Relaxed structures from a DFT study of interstitial H near the interface of amorphous HfO2 on amorphous In3GaZn2O8

They can include metastable forms and reference structures, such as a clean host or a free molecule. Learned potentials proposed many of the starting structures, and made any amorphous part.

A periodic cell (Ga10HHf40In30O160Zn20, net moment 1 μB), relaxed in HSE06:
261
Lattice="11 0 0 0 11 0 0 0 26.6804" pbc="T T T"
O 4.365 5.785 0.307
In 1.725 9.239 0.261
O 5.063 10.998 0.5
Ga 0.822 4.062 0.737
O 3.491 8.281 0.711
O 10.502 5.383 0.901
In 9.634 1.815 0.954
Zn 5.031 1.841 1.098
O 0.418 7.765 1.1
Zn 6.906 7.319 1.312
O 7.041 5.287 1.401
O 7.409 9.65 1.484
O 8.857 7.343 1.572
In 9.618 9.388 1.788
O 0.573 2.587 1.899
O 1.959 5.049 1.931
In 4.854 9.51 1.946
O 0.699 10.195 1.885
In 1.868 0.935 1.954
In 3.665 6.525 2.073
Zn 7.219 0.414 2.291
Zn 5.886 4.085 2.309
O 3.538 2.139 2.424
In 8.895 5.268 2.354
Ga 0.758 6.439 2.368
O 9.23 0.394 2.48
O 6.416 2.255 2.509
O 9.137 3.213 2.78
O 5.435 7.609 2.772
O 3.117 10.396 2.913
O 2.134 7.349 3.243
Zn 2.995 3.805 3.264
O 4.6 5.006 3.385
O 10.555 5.895 3.638
O 5.76 10.695 3.551
H 7.106 8.393 3.651
In 1.542 9.241 3.705
Zn 4.195 0.845 3.839
O 10.283 9.084 3.882
Zn 7.718 2.471 3.98
In 10.976 3.371 4.01
O 0.642 1.295 4.296
O 7.935 5.746 4.273
In 9.925 0.117 4.527
In 5.65 6.47 4.634
O 7.352 8.31 4.585
In 9.38 7.342 4.676
O 1.848 3.961 4.772
O 7.996 0.734 4.966
In 6.576 10.07 5.38
O 3.457 1.297 5.509
O 7.045 3.159 5.705
O 9.791 3.734 5.658
O 3.792 6.888 5.67
O 1.822 9.239 5.761
Ga 8.095 4.705 5.872
In 1.505 1.163 6.247
In 2.564 5.241 6.232
O 6.348 5.624 6.352
O 4.723 9.694 6.361
O 10.641 0.037 6.536
Ga 3.33 8.445 6.542
O 9.823 7.955 6.572
Ga 4.221 0.401 6.937
Zn 5.5 3.589 6.901
In 7.628 1.465 6.98
Zn 0.293 9.178 6.986
O 7.454 10.371 7.22
O 5.557 1.559 7.396
O 3.845 4.29 7.5
O 8.796 5.315 7.496
O 0.993 5.534 7.49
In 10.563 3.982 7.687
O 2.699 0.287 7.923
O 0.847 2.27 7.926
Ga 9.127 7.046 7.977
O 9.084 2.327 8.092
Zn 6.336 6.073 8.195
O 2.833 8.097 8.284
In 10.301 0.578 8.578
O 6.325 4.094 8.803
O 7.517 7.569 8.76
O 0.467 9.755 8.877
Zn 1.466 6.725 8.993
In 7.024 9.67 9.109
O 10.402 7.027 9.306
Zn 5.419 1.328 9.424
Zn 2.121 1.93 9.369
In 2.604 9.787 9.539
In 4.293 4.47 9.56
O 5.01 10.398 9.585
O 7.288 1.27 9.722
In 8.014 3.38 9.758
O 10.034 4.245 9.813
O 9.029 10.046 9.752
O 3.979 2.459 9.891
O 5.257 6.418 9.85
O 2.646 5.653 10.261
Ga 10.494 8.803 10.277
O 10.423 1.199 10.528
O 1.317 8.03 10.731
O 2.31 0.449 10.751
Ga 9.794 5.909 10.798
In 6.993 7.057 11.006
In 3.757 7.188 11.135
O 1.645 2.964 11.2
O 7.998 5.271 11.174
O 6.632 9.074 11.177
In 8.515 0.592 11.253
O 9.153 7.663 11.341
Ga 5.151 10.133 11.55
In 10.605 3.03 11.587
O 3.56 9.152 11.555
O 8.508 2.71 11.774
Zn 0.753 0.384 11.858
In 3.555 1.92 11.929
O 4.038 4.068 12.116
In 2.025 4.784 12.12
O 10.795 9.688 12.1
O 5.419 0.888 12.228
O 10.868 5.236 12.186
O 5.389 6.753 12.554
In 1.31 8.321 12.802
Zn 8.043 4.213 12.913
O 8.055 10.708 13.029
In 9.111 8.805 13.093
O 10.825 1.522 13.164
O 2.587 6.595 13.188
Ga 4.968 5.099 13.277
O 2.615 1.011 13.571
O 5.2 9.864 13.68
O 6.387 4.098 13.804
O 10.688 7.496 13.877
O 1.233 3.94 13.967
Zn 5.866 8.056 13.982
O 7.724 7.746 14.105
Hf 6.361 0.421 14.213
Zn 3.371 10.373 14.336
O 9.19 4.608 14.426
Hf 10.97 5.586 14.385
Zn 9.79 0.743 14.702
Hf 1.192 2.039 14.69
O 2.229 8.773 14.669
O 4.317 5.303 15.016
O 5.212 1.93 15.1
O 8.078 0.456 15.392
Hf 3.135 6.997 15.351
O 0.494 10.962 15.399
Zn 8.29 6.719 15.573
O 10.444 2.45 15.667
O 4.892 7.982 15.676
Hf 5.823 3.9 15.776
O 1.484 5.923 15.833
O 2.467 2.382 16.235
O 5.87 10.772 16.19
O 10.007 5.956 16.266
O 3.124 10.723 16.294
O 7.485 2.811 16.39
Hf 9.254 3.871 16.442
O 6.958 5.45 16.391
Hf 1.374 9.744 16.672
Hf 4.346 1.216 16.849
O 7.642 7.94 17.067
Hf 5.815 8.939 17.202
Hf 7.786 0.922 17.318
O 4.668 3.397 17.347
O 2.499 7.833 17.28
O 10.803 8.298 17.383
O 0.142 4.119 17.603
Hf 0.649 6.424 17.655
O 9.472 10.69 17.668
Hf 2.02 3.32 17.914
O 9.251 2.084 18.243
O 8.635 4.658 18.225
O 5.947 1.274 18.327
Hf 9.044 8.814 18.341
Hf 7.083 6.026 18.353
O 5.313 7.393 18.43
O 4.498 9.897 18.529
O 7.224 10.028 18.524
O 1.294 10.677 18.475
O 3.368 1.893 18.681
O 2.188 5.188 18.715
O 0.903 2.137 19.125
Hf 10.491 0.57 19.225
O 5.981 4.816 19.335
Hf 5.245 3 19.445
Hf 10.057 3.68 19.434
Hf 3.617 8.146 19.378
O 10.691 5.88 19.511
O 8.356 7.193 19.498
O 1.503 7.722 19.749
O 10.02 9.496 19.997
Hf 5.9 10.698 20.032
Hf 2.503 0.678 20.085
O 6.829 2.449 20.514
Hf 1.536 5.783 20.638
O 4.521 1.038 20.725
O 9.839 1.943 20.699
O 8.726 4.501 20.737
O 3.629 6.571 20.659
O 2.721 9.713 20.736
O 5.079 9.033 20.907
O 0.645 0.19 20.999
O 0.495 3.994 21.032
O 4.299 3.69 21.149
Hf 9.309 6.344 21.136
Hf 0.71 9.079 21.187
O 7.326 10.644 21.386
O 2.308 1.924 21.716
O 0.114 6.979 21.885
Hf 7.49 3.494 21.996
Hf 0.325 2.144 22.073
O 8.052 7.609 22.096
Hf 4.399 5.49 22.223
O 6.416 5.216 22.38
O 2.266 5.634 22.537
Hf 4.159 2.148 22.649
Hf 3.904 9.14 22.583
Hf 8.219 9.523 22.658
O 1.965 8.561 22.816
O 10.234 9.4 22.792
O 4.205 0.034 23.112
O 8.86 5.359 23.081
O 6.202 2.359 23.258
O 8.909 2.609 23.261
O 4.791 7.373 23.27
O 4.049 4.048 23.636
O 0.608 0.671 23.718
O 0.438 3.242 23.809
Hf 7.277 6.588 23.794
Hf 1.352 6.867 23.816
O 8.631 10.907 24.24
O 7.29 8.649 24.258
Hf 9.734 4.196 24.535
O 3.226 1.83 24.561
Hf 7.553 1.686 24.654
Hf 10.523 10.243 24.686
O 3.746 9.2 24.836
O 6.146 0.189 24.922
O 10.933 5.908 24.894
O 5.766 5.802 24.981
O 2.811 6.301 25.048
Hf 4.133 0.113 25.25
O 0.593 8.5 25.235
Hf 1.179 1.889 25.259
O 8.043 3.495 25.46
O 8.41 6.26 25.488
Hf 3.844 4.339 25.6
Hf 4.495 7.392 25.558
Hf 7.299 9.897 26.076
O 10.853 0.564 26.188
O 10.591 3.11 26.19
O 9.299 9.147 26.218
O 2.157 3.513 26.262
Zn 6.773 4.677 26.268
Hf 10.036 7.105 26.35
O 2.387 0.293 26.494
O 5.255 3.216 26.459
O 6.048 8.297 26.534
O 7.956 0.953 26.618

A periodic cell (Ga20HHf80In60O320Zn40, charge +1), relaxed in HSE06:
521
Lattice="11 11 0 -11 11 0 0 0 26.6804" pbc="T T T"
O -5.777 14.356 0.027
O 4.36 5.872 0.329
In 1.707 9.264 0.263
O 4.35 16.747 0.316
In 1.737 20.225 0.257
O -5.944 10.96 0.496
O 5.05 11.052 0.539
Ga 0.833 4.084 0.748
O -7.51 8.262 0.716
O 3.479 8.33 0.733
Ga 0.818 15.066 0.74
O -0.491 5.402 0.927
In -1.373 12.819 0.948
O -0.505 16.387 0.911
In -1.353 1.833 0.96
O 0.405 7.797 1.115
Zn -5.981 12.768 1.111
Zn 5.049 12.913 1.116
O 0.426 18.763 1.101
Zn 6.909 7.362 1.331
O -3.964 5.298 1.429
Zn -4.094 7.376 1.407
O -3.947 16.342 1.4
O -3.587 9.681 1.466
O 7.414 9.657 1.498
O -2.145 7.359 1.567
O -2.132 18.367 1.601
In -1.404 9.403 1.789
In -1.377 20.405 1.789
O 0.605 2.597 1.916
O 0.687 10.227 1.897
In -9.123 11.925 1.937
In 1.885 11.956 1.933
O 0.569 13.591 1.906
O 1.95 16.044 1.945
O 0.702 21.191 1.885
O 1.943 5.082 1.953
In -6.136 9.492 1.968
In 4.841 9.543 1.954
Zn -5.244 15.073 2.016
In 3.634 6.572 2.095
In 3.674 17.505 2.093
Zn 7.214 11.445 2.244
Zn -3.791 11.417 2.321
In -2.102 5.274 2.359
Ga 0.719 6.466 2.395
O -7.467 13.12 2.44
O 3.545 13.162 2.437
In -2.119 16.273 2.363
Ga 0.756 17.437 2.37
O -1.776 11.416 2.474
O 9.237 11.406 2.491
O -4.582 13.261 2.474
O 6.439 13.294 2.525
Zn 5.951 15.144 2.474
O -1.83 3.207 2.775
O -5.611 7.604 2.753
O 5.424 7.639 2.8
O -1.861 14.227 2.795
O -7.887 10.389 2.913
O 3.099 10.418 2.926
Zn 3.008 3.811 3.242
O 4.613 5.003 3.31
O 2.103 7.376 3.26
Zn 3.014 14.825 3.283
O 2.126 18.338 3.255
O 5.758 10.728 3.545
O 4.6 16.034 3.455
H 7.111 8.407 3.634
O -5.248 10.691 3.557
O -0.456 16.91 3.639
O -0.514 5.994 3.66
In 1.499 9.268 3.69
In 1.547 20.233 3.692
Zn 4.181 11.858 3.847
O -0.772 9.124 3.885
Zn -6.808 11.827 3.857
Zn -3.34 13.498 3.948
O -0.703 20.09 3.885
In -0.004 3.335 4.007
Zn 7.764 13.446 3.986
In -0.019 14.38 4.006
O -3.115 5.629 4.242
O 0.649 1.267 4.308
O 0.628 12.309 4.312
O -3.064 16.765 4.282
In 9.927 11.107 4.533
In -1.097 11.151 4.519
In 5.651 6.416 4.591
O 7.385 8.344 4.561
O 1.848 3.984 4.741
In -5.247 6.588 4.672
In -1.785 7.404 4.668
In -1.625 18.353 4.663
O 1.841 14.985 4.77
O -3.741 8.108 4.875
O -3.033 11.725 4.933
O 8.007 11.706 4.971
In -4.385 9.948 5.334
In 6.565 10.073 5.361
O -7.548 12.303 5.516
O 3.441 12.299 5.516
O -1.203 3.677 5.641
O 3.783 6.878 5.633
O -1.203 14.741 5.649
O -9.18 9.265 5.748
O 1.817 9.281 5.734
O 7.06 14.099 5.703
O -3.955 14.167 5.691
O 3.817 17.906 5.679
Ga -2.918 4.662 5.859
Ga -2.901 15.703 5.866
In 2.557 5.239 6.225
In 2.595 16.258 6.225
O -6.277 9.704 6.334
O 4.709 9.692 6.325
In -9.488 12.099 6.258
In 1.494 12.135 6.253
O -4.66 16.632 6.334
O -4.691 5.519 6.356
Ga 3.314 8.444 6.495
Ga -7.664 8.463 6.529
O -0.38 11.029 6.523
O 10.632 11.011 6.535
O -1.117 7.908 6.551
O -1.174 18.944 6.559
Ga -6.757 11.398 6.928
Ga 4.21 11.391 6.936
In -3.388 12.449 6.943
Zn -5.497 14.59 6.903
Zn 5.496 14.592 6.88
Zn 0.288 9.168 6.971
In 7.617 12.441 6.994
Zn 0.299 20.155 6.989
O 7.432 10.349 7.205
O -3.57 10.381 7.204
O 5.547 12.544 7.387
O -5.446 12.577 7.392
O 3.851 4.306 7.488
O -2.197 5.294 7.461
O 0.997 5.492 7.494
O 3.824 15.254 7.5
O -2.204 16.313 7.483
O 1.003 16.529 7.472
In -0.442 3.954 7.673
In -0.431 14.977 7.675
O 0.844 2.236 7.916
Ga -1.859 7.028 7.942
O -8.284 11.267 7.916
O 2.688 11.268 7.917
O 0.835 13.253 7.92
Ga -1.877 18.041 7.969
O -1.915 2.304 8.086
O -1.93 13.319 8.057
Zn -4.646 6.046 8.176
O 2.797 8.094 8.229
Zn -4.676 17.076 8.183
O 2.812 19.1 8.259
In -0.723 11.572 8.567
In 10.304 11.565 8.579
O -3.471 7.546 8.734
O 7.512 7.566 8.742
O -4.675 15.104 8.79
O 6.325 15.064 8.807
O 0.448 9.754 8.859
O 0.468 20.748 8.868
Zn 1.46 6.712 8.982
Zn 1.468 17.714 8.985
In -3.978 9.646 9.079
In 7.019 9.665 9.104
O -0.599 7.01 9.29
O -0.601 18.019 9.292
Zn -5.579 12.323 9.42
Zn 5.414 12.318 9.42
Zn -8.881 12.921 9.364
Zn 2.111 12.918 9.365
In -8.394 9.773 9.536
In 2.584 9.762 9.531
In 4.293 4.468 9.555
O -5.979 10.394 9.565
O 5.006 10.385 9.567
In 4.295 15.455 9.55
O -1.985 10.044 9.735
O 9.03 10.034 9.735
O 7.288 12.238 9.702
O -3.713 12.29 9.723
In -2.986 14.374 9.744
In -2.987 3.362 9.757
O -0.972 4.226 9.796
O -5.738 6.403 9.831
O 5.252 6.419 9.843
O -0.97 15.235 9.793
O 3.972 13.445 9.883
O -7.023 13.456 9.876
O 2.645 5.65 10.249
O 2.649 16.646 10.248
Ga -0.518 8.795 10.257
Ga -0.506 19.793 10.271
O -0.579 1.186 10.527
O -0.589 12.195 10.515
O 1.318 8.039 10.704
O -8.691 11.439 10.742
O 2.301 11.433 10.74
O 1.313 19.024 10.718
Ga -1.208 5.896 10.78
Ga -1.209 16.899 10.787
In -4.006 7.043 10.988
In 6.991 7.051 11.001
In 3.768 18.168 11.135
O 1.643 2.954 11.184
O -2.999 5.258 11.164
In 3.759 7.17 11.152
O -4.367 9.058 11.15
O 6.632 9.068 11.165
In -2.496 11.59 11.247
In 8.514 11.576 11.248
O 1.641 13.955 11.186
O -3.004 16.264 11.16
O -1.849 7.654 11.322
O -1.848 18.656 11.33
O -7.43 9.138 11.523
O 3.561 9.14 11.536
Ga -5.841 10.122 11.534
Ga 5.148 10.123 11.539
In -0.397 3.019 11.584
In -0.397 14.022 11.583
O -2.498 2.695 11.763
Zn 0.742 11.376 11.844
O -2.49 13.71 11.767
Zn -10.244 11.377 11.861
In -7.444 12.913 11.919
In 3.552 12.91 11.921
O 4.04 4.064 12.1
In 2.023 4.772 12.108
O -0.213 9.679 12.079
O 4.038 15.06 12.103
In 2.024 15.774 12.109
O -0.206 20.68 12.09
O -0.134 5.223 12.167
O -5.584 11.879 12.212
O 5.417 11.878 12.212
O -0.134 16.225 12.171
O -5.6 6.742 12.544
O 5.398 6.744 12.552
In 1.307 8.318 12.784
In 1.31 19.309 12.791
Zn -2.958 4.202 12.906
Zn -2.961 15.206 12.909
O -2.955 10.697 13.016
O 8.054 10.696 13.023
In -1.893 8.796 13.078
In -1.887 19.794 13.089
O -0.177 1.517 13.161
O 2.59 6.591 13.159
O -0.174 12.511 13.157
O 2.597 17.589 13.166
Ga 4.967 5.089 13.273
Ga 4.968 16.089 13.27
O -8.388 12.005 13.559
O 2.62 12.007 13.565
O -5.801 9.857 13.667
O 5.199 9.856 13.671
O -4.616 15.088 13.801
O 6.387 15.089 13.796
O -0.312 7.485 13.854
O -0.311 18.483 13.863
O 1.232 3.932 13.952
Zn -5.134 8.049 13.975
Zn 5.867 8.05 13.985
O 1.231 14.933 13.953
O -3.275 7.743 14.099
O 7.725 7.739 14.101
Hf -4.641 11.416 14.209
Hf 6.361 11.413 14.21
Zn -7.63 10.369 14.331
Zn 3.371 10.367 14.333
O -1.808 4.594 14.415
Hf -0.033 5.577 14.372
O -1.814 15.599 14.421
Hf -0.035 16.574 14.377
O 2.23 8.767 14.648
Hf 1.193 2.033 14.688
Zn -1.207 11.739 14.705
Zn 9.79 11.739 14.705
Hf 1.195 13.031 14.685
O 2.232 19.766 14.652
O 4.313 5.301 15.007
O 4.319 16.302 15.007
O -5.793 12.925 15.098
O 5.215 12.925 15.095
Hf 3.131 7 15.345
Hf 3.134 17.997 15.345
O -10.504 10.958 15.395
O 0.498 10.958 15.396
O -2.923 11.455 15.384
O 8.077 11.451 15.389
Zn -2.709 6.722 15.571
Zn -2.714 17.717 15.576
O -0.553 2.447 15.667
O -6.108 7.98 15.67
O 4.89 7.978 15.677
O -0.553 13.45 15.661
O 1.483 5.915 15.816
Hf -5.181 14.898 15.776
Hf 5.827 14.898 15.771
O 1.483 16.919 15.821
O -5.13 10.769 16.186
O 5.867 10.766 16.185
O -8.534 13.376 16.235
O 2.467 13.381 16.231
O -0.992 5.952 16.252
O -7.876 10.719 16.288
O 3.125 10.718 16.291
O -0.996 16.951 16.258
Hf -1.744 3.87 16.438
O -4.037 5.446 16.386
O -3.519 13.809 16.387
O 7.488 13.808 16.389
Hf -1.747 14.865 16.441
O -4.051 16.45 16.391
Hf -9.626 9.745 16.678
Hf 1.376 9.74 16.676
Hf -6.654 12.212 16.85
Hf 4.346 12.215 16.844
O -3.357 7.938 17.067
O 7.641 7.941 17.069
Hf -5.185 8.936 17.199
Hf 5.812 8.938 17.203
O 2.483 7.827 17.259
Hf -3.215 11.92 17.313
Hf 7.789 11.922 17.317
O -6.335 14.393 17.348
O 4.673 14.395 17.341
O 2.492 18.834 17.269
O -0.2 8.293 17.385
O -0.201 19.296 17.382
O 0.145 4.12 17.6
Hf 0.651 6.42 17.642
O 0.14 15.12 17.602
Hf 0.645 17.422 17.644
O -1.53 10.69 17.667
O 9.475 10.693 17.672
Hf 2.023 3.32 17.913
Hf 2.019 14.321 17.91
O -2.358 4.661 18.223
O -1.748 13.088 18.233
O -2.368 15.66 18.225
O -1.749 2.085 18.251
Hf -1.955 8.813 18.343
O -5.052 12.276 18.329
O 5.947 12.273 18.325
Hf -1.956 19.817 18.343
Hf -3.913 6.025 18.35
O -5.689 7.393 18.427
O 5.312 7.394 18.437
Hf -3.921 17.025 18.354
O -6.502 9.9 18.525
O 4.499 9.897 18.534
O -3.777 10.026 18.522
O 7.224 10.03 18.525
O -9.706 10.682 18.477
O 1.293 10.676 18.475
O 2.191 5.187 18.716
O -7.633 12.894 18.687
O 3.369 12.896 18.678
O 2.184 16.191 18.71
O 0.903 2.144 19.132
O 0.904 13.139 19.123
Hf -0.509 0.574 19.232
Hf -0.511 11.574 19.221
O -5.022 15.812 19.336
O 5.987 15.814 19.334
Hf -0.938 3.683 19.434
Hf -7.381 8.15 19.378
Hf 3.635 8.151 19.407
Hf 5.247 14.001 19.441
Hf -0.947 14.686 19.433
O -0.3 5.886 19.511
O -2.642 7.191 19.498
Hf -5.758 13.998 19.452
O -0.311 16.889 19.509
O -2.652 18.198 19.501
O 1.522 7.73 19.761
O 1.507 18.731 19.752
O -0.978 9.494 20
Hf -5.1 10.697 20.029
Hf 5.901 10.707 20.031
O -0.978 20.499 20.002
Hf -8.493 11.682 20.095
Hf 2.5 11.686 20.084
O 6.824 13.44 20.518
O -4.167 13.455 20.514
Hf 1.543 5.788 20.639
Hf 1.533 16.79 20.632
O -1.159 1.951 20.712
O -2.272 4.501 20.737
O 3.638 6.564 20.676
O -8.276 9.718 20.74
O -6.474 12.043 20.733
O 4.516 12.038 20.725
O -1.164 12.948 20.69
O -2.272 15.514 20.745
O 3.629 17.574 20.655
O 2.722 9.728 20.753
O -5.921 9.03 20.903
O 5.074 9.037 20.913
O 0.5 4 21.037
O -10.351 11.198 21.007
O 0.639 11.195 20.998
O 0.491 14.999 21.031
Hf -1.686 6.342 21.136
O 4.298 14.691 21.141
Hf -1.692 17.36 21.134
Hf 0.713 9.084 21.191
O -6.684 14.694 21.179
Hf 0.714 20.085 21.19
O -3.675 10.642 21.384
O 7.323 10.65 21.391
O -8.683 12.932 21.728
O 2.303 12.928 21.716
O 0.121 6.979 21.89
O 0.11 17.992 21.884
Hf -3.516 14.507 21.993
Hf 7.493 14.489 21.997
Hf 0.334 2.159 22.076
O -2.95 7.602 22.094
Hf 0.318 13.15 22.067
O -2.945 18.633 22.102
Hf 4.401 16.492 22.214
Hf 4.393 5.492 22.251
O -4.583 5.207 22.385
O -4.586 16.235 22.387
O 2.266 5.628 22.55
O 2.263 16.642 22.531
Hf -7.09 9.127 22.584
Hf 3.902 9.163 22.596
Hf -2.78 9.514 22.648
Hf 4.156 13.156 22.643
Hf 8.223 9.547 22.672
Hf -6.834 13.149 22.668
O 1.969 8.565 22.827
O -0.763 9.393 22.794
O 1.969 19.561 22.819
O -0.764 20.425 22.805
O -2.135 5.361 23.081
O -6.798 11.024 23.116
O 4.218 11.052 23.128
O -2.143 16.384 23.092
O -2.078 13.62 23.243
O -2.113 2.622 23.295
O -6.194 7.362 23.268
O 4.797 7.4 23.286
O -4.792 13.364 23.263
O 6.198 13.366 23.269
O 4.039 15.053 23.622
O 0.623 0.684 23.732
O 0.599 11.679 23.716
O -6.932 15.05 23.683
O 0.426 3.251 23.821
Hf -3.728 6.585 23.796
Hf 1.351 6.869 23.818
O 0.441 14.253 23.809
Hf -3.73 17.612 23.783
Hf 1.357 17.869 23.817
O -2.369 10.904 24.224
O -3.714 8.65 24.253
O 7.295 8.665 24.271
O 8.628 10.926 24.272
Hf -1.259 15.2 24.521
Hf -1.281 4.22 24.557
Hf -3.426 12.68 24.637
O -7.757 12.823 24.585
O 3.213 12.843 24.561
Hf -0.48 10.245 24.68
Hf 7.534 12.718 24.685
Hf -0.47 21.265 24.694
O -7.254 9.177 24.838
O -0.055 5.916 24.915
O 3.733 9.236 24.856
O -4.861 11.212 24.931
O -0.076 16.919 24.899
O -5.23 5.794 24.995
O 5.756 5.826 24.993
O 6.149 11.196 24.95
O 2.811 17.298 25.045
O 2.822 6.314 25.056
O 0.595 8.511 25.242
Hf -6.874 11.088 25.245
O 0.592 19.512 25.24
Hf 1.186 1.917 25.261
Hf 4.139 11.147 25.271
Hf 1.172 12.896 25.255
O -2.968 14.504 25.435
O -2.947 3.505 25.514
O -2.574 6.249 25.479
O -2.609 17.282 25.506
Hf 3.859 4.403 25.641
Hf -6.499 7.374 25.583
Hf 4.494 7.438 25.568
Hf 3.844 15.32 25.588
Hf -3.711 9.896 26.072
Hf 7.316 9.91 26.08
O -0.141 0.594 26.2
O -0.392 3.135 26.214
O -1.704 9.157 26.213
O -0.146 11.566 26.187
O -0.418 14.119 26.193
Zn -4.114 15.799 26.238
O -1.688 20.161 26.236
O 2.172 3.544 26.268
Zn -4.249 4.679 26.308
O 2.153 14.508 26.274
Hf -0.971 7.119 26.361
O 5.272 14.165 26.37
Hf -0.959 18.114 26.361
O -4.941 8.286 26.543
O -8.61 11.282 26.505
O 2.382 11.316 26.51
O 6.042 8.334 26.551
O -3.034 11.968 26.594
O 7.953 11.96 26.661
